Relaxed structures from a DFT study of anatase TiO2 with 1 Al for Ti and 1 interstitial H in 16 formula units; lowest arrangement found, stress-free

They can include metastable forms, forms that only their symmetry keeps from distorting, and reference structures, such as a clean host or a free molecule. Many lattices were held, and may come from another functional. Learned potentials proposed many of the starting structures, and made any amorphous part.

A crystal, started in the anatase structure (1 Al, 1 H, 32 O and 15 Ti atoms), relaxed in PBEsol with the lattice free:
49
Lattice="7.5314 -0.0018 -0.0079 -0.0018 7.5429 0.0039 -0.0098 0.0049 9.5263" pbc="T T T"
Ti 3.754 3.782 0.015
Ti 7.513 3.783 0.022
Ti 3.768 7.527 0.044
Ti 7.499 7.526 0.03
O 3.741 1.882 0.412
O 7.526 1.883 0.409
O 0.005 5.657 0.424
O 3.734 5.656 0.42
O 3.784 3.77 1.982
O 7.495 3.772 1.996
O 0 7.54 1.991
O 3.745 7.539 2.013
Ti 3.756 1.89 2.384
Ti 7.52 1.882 2.373
Ti 3.741 5.636 2.452
Ti 0.016 5.658 2.453
O 1.867 1.937 2.775
O 5.641 1.884 2.796
O 1.875 5.617 2.846
O 5.646 5.66 2.817
O 7.525 1.783 4.375
O 3.754 1.926 4.367
O 3.755 5.612 4.4
O 0.009 5.752 4.414
Ti 5.628 1.896 4.777
Ti 1.835 2.042 4.754
Al 1.859 5.628 4.757
Ti 5.655 5.657 4.772
H 3.135 7.524 4.927
O 1.828 3.814 5.135
O 2.154 7.512 5.054
O 5.533 0.009 5.187
O 5.693 3.766 5.176
O 1.832 1.874 6.687
O 1.823 5.687 6.688
O 5.627 1.89 6.758
O 5.636 5.66 6.767
Ti 5.61 0.002 7.15
Ti 1.85 3.803 7.155
Ti 5.627 3.778 7.153
Ti 1.842 7.516 7.219
O 7.503 0.017 7.543
O 3.734 3.774 7.543
O 3.743 0.011 7.567
O 7.509 3.766 7.562
O 1.859 3.787 9.12
O 5.623 3.782 9.134
O 1.857 7.533 9.124
O 5.624 7.537 9.154

A crystal, started in the anatase structure (1 Al, 1 H, 32 O and 15 Ti atoms), relaxed in r2SCAN+rVV10 with the lattice free:
49
Lattice="7.5387 -0.0023 -0.0078 -0.0023 7.5509 0.0054 -0.0097 0.0068 9.4975" pbc="T T T"
Ti 3.758 3.786 0.015
Ti 7.521 3.788 0.024
Ti 3.77 7.532 0.046
Ti 7.506 7.532 0.03
O 3.746 1.883 0.407
O 7.533 1.884 0.404
O 0.004 5.663 0.42
O 3.739 5.662 0.416
O 3.791 3.774 1.982
O 7.5 3.775 1.999
O 0.008 7.547 1.99
O 3.74 7.545 2.017
Ti 3.758 1.891 2.377
Ti 7.527 1.88 2.366
Ti 3.742 5.638 2.452
Ti 0.02 5.665 2.452
O 1.869 1.944 2.762
O 5.646 1.878 2.783
O 1.876 5.617 2.841
O 5.652 5.671 2.808
O -0.005 1.781 4.376
O 3.757 1.942 4.36
O 3.754 5.606 4.396
O 0.014 5.768 4.41
Ti 1.838 2.049 4.741
Al 1.861 5.633 4.744
Ti 5.636 1.9 4.762
Ti 5.661 5.664 4.758
H 3.118 7.533 4.908
O 2.149 7.517 5.025
O 1.816 3.823 5.114
O 5.531 0.01 5.166
O 5.711 3.772 5.155
O 1.84 1.878 6.671
O 5.632 1.893 6.742
O 1.831 5.696 6.666
O 5.641 5.667 6.754
Ti 1.853 3.817 7.132
Ti 5.635 3.783 7.132
Ti 5.613 7.553 7.133
Ti 1.845 7.529 7.195
O 3.746 0.009 7.539
O 7.511 0.016 7.512
O 3.738 3.782 7.515
O 7.518 3.773 7.535
O 1.862 3.793 9.099
O 5.629 3.786 9.111
O 1.858 7.544 9.099
O 5.629 7.547 9.133

A crystal, started in the anatase structure (1 Al, 1 H, 32 O and 15 Ti atoms), relaxed in LDA with the lattice free:
49
Lattice="7.4737 -0.0011 -0.0081 -0.0011 7.4848 0.0044 -0.0101 0.0055 9.4377" pbc="T T T"
Ti 3.723 3.753 0.013
Ti 7.457 3.754 0.021
Ti 3.735 7.471 0.043
Ti 7.444 7.471 0.028
O 3.71 1.868 0.403
O 7.469 1.869 0.401
O 0.007 5.614 0.419
O 3.702 5.614 0.415
O 3.756 3.742 1.967
O 7.437 3.743 1.983
O -0.002 7.483 1.976
O 3.718 7.482 2
Ti 3.727 1.877 2.362
Ti 7.46 1.867 2.351
Ti 0.015 5.615 2.428
Ti 3.713 5.594 2.427
O 1.852 1.923 2.746
O 5.597 1.874 2.767
O 1.86 5.576 2.817
O 5.603 5.616 2.788
O 7.467 1.752 4.338
O 3.725 1.914 4.33
O 3.725 5.566 4.366
O 0.01 5.719 4.38
Ti 5.588 1.88 4.733
Ti 1.824 2.019 4.707
Al 1.846 5.589 4.714
Ti 5.612 5.614 4.729
H 3.14 7.463 4.884
O 2.155 7.457 5.012
O 5.471 0.01 5.135
O 5.654 3.737 5.124
O 1.808 3.785 5.083
O 1.815 1.861 6.63
O 1.807 5.644 6.627
O 5.587 1.875 6.699
O 5.596 5.617 6.708
Ti 5.583 3.749 7.087
Ti 1.834 3.774 7.084
Ti 1.828 7.462 7.146
Ti 5.565 7.487 7.091
O 3.711 0.014 7.493
O 7.444 0.019 7.468
O 3.705 3.744 7.468
O 7.451 3.736 7.488
O 1.844 3.76 9.039
O 1.842 7.477 9.044
O 5.579 3.755 9.053
O 5.58 7.478 9.071
